Relaxed structures from a DFT study of the aqueous cleavage of the Si-F bond of Si(OH)3-F by water (helped by NH4⁺); 3 further explicit waters

They can include metastable forms and fragments. Learned potentials proposed many of the starting structures.

The reactants' complex (1 F, 15 H, 1 N, 7 O and 1 Si atoms, charge +1, singlet), relaxed in B3LYP-D4 in a continuum of water:
25
pbc="F F F"
O -1.645 -2.068 1.417
Si -1.82 -1.094 0.142
O -1.524 0.454 0.562
O -0.942 -1.572 -1.133
F -3.38 -1.229 -0.251
O 0.752 -2.001 2.598
N 2.306 -0.071 -0.537
O -1.314 2.334 -1.371
O 0.948 0.641 1.834
O 0.29 0.398 -2.48
H -0.762 -2.102 1.882
H -1.494 1.163 -0.133
H -0.505 -0.89 -1.709
H 0.936 -1.039 2.487
H 0.709 -2.147 3.556
H 1.885 0.245 0.366
H 3.193 0.416 -0.701
H 2.483 -1.081 -0.494
H 1.642 0.13 -1.317
H -2.14 2.581 -1.818
H -0.919 3.172 -1.081
H 1.132 1.423 2.378
H 0.031 0.746 1.494
H 0.386 0.399 -3.444
H -0.247 1.192 -2.247

The products' complex (1 F, 15 H, 1 N, 7 O and 1 Si atoms, charge +1, singlet), relaxed in B3LYP-D4 in a continuum of water:
25
pbc="F F F"
O 2.255 -0.396 0.808
Si 1.396 0.604 1.802
O 1.157 2.08 1.152
O 0.004 -0.172 2.119
F -0.637 2.219 -0.862
O -2.145 0.541 0.638
N -1.666 -1.981 -0.553
O 0.167 0.845 -2.596
O 2.311 0.776 3.145
O 0.964 -1.371 -1.401
H 3.167 -0.153 0.583
H 0.521 2.181 0.408
H -0.823 0.096 1.644
H -2.953 0.897 1.038
H -1.772 1.252 0.072
H -0.681 -1.868 -0.884
H -1.983 -1.079 -0.136
H -1.71 -2.722 0.155
H -2.27 -2.235 -1.342
H -0.547 0.622 -3.216
H 0.483 -0.023 -2.197
H 2.026 1.399 3.83
H -0.273 1.572 -1.69
H 1.515 -1.993 -1.9
H 1.496 -1.091 -0.616

An intermediate (1 F, 15 H, 1 N, 7 O and 1 Si atoms, charge +1, singlet), relaxed in B3LYP-D4 in a continuum of water:
25
pbc="F F F"
O -0.628 0.221 1.516
Si 0.712 1.174 1.2
O 2.199 0.709 1.776
O 1.099 0.063 -0.256
F 0.407 2.211 2.517
O 1.488 -2.505 0.307
N -1.437 -2.037 0.049
O -1.57 2.266 -1.752
O -0.729 -0.264 -2.125
O 0.541 2.403 0.078
H -1.153 0.508 2.278
H 2.421 1.085 2.64
H 1.343 -0.88 -0.023
H 2.096 -2.972 -0.288
H 1.825 -2.681 1.2
H -0.611 -2.651 0.113
H -1.29 -1.246 0.714
H -2.296 -2.553 0.258
H -0.817 2.407 -1.132
H -1.43 2.899 -2.472
H -1.131 0.644 -2.152
H -0.391 -0.437 -3.017
H -1.467 -1.628 -0.901
H 0.384 3.269 0.484
H 0.436 -0.008 -1.011

An intermediate (1 F, 15 H, 1 N, 7 O and 1 Si atoms, charge +1, singlet), relaxed in B3LYP-D4 in a continuum of water:
25
pbc="F F F"
O 0.41 0.068 -2.563
Si 0.708 1.279 -1.425
O 0.176 2.836 -1.725
O -0.837 0.939 -0.601
F 2.241 1.619 -2.16
O -0.211 -2.47 -1.764
N 0.209 0.979 2.458
O -1.523 -1.278 0.132
O -0.68 -1.751 2.623
O 1.473 0.843 0.009
H 1.106 0.003 -3.234
H 0.805 3.373 -2.228
H -1.605 1.357 -1.017
H -0.762 -2.91 -2.43
H 0.027 -1.59 -2.153
H -0.596 1.611 2.393
H -0.124 0.015 2.66
H 0.726 0.971 1.542
H 0.827 1.298 3.212
H -1.191 -1.496 1.049
H -1.202 -0.248 -0.167
H 0.025 -2.413 2.717
H -1.38 -2.034 3.234
H -1.06 -1.884 -0.536
H 2.439 0.882 -0.023
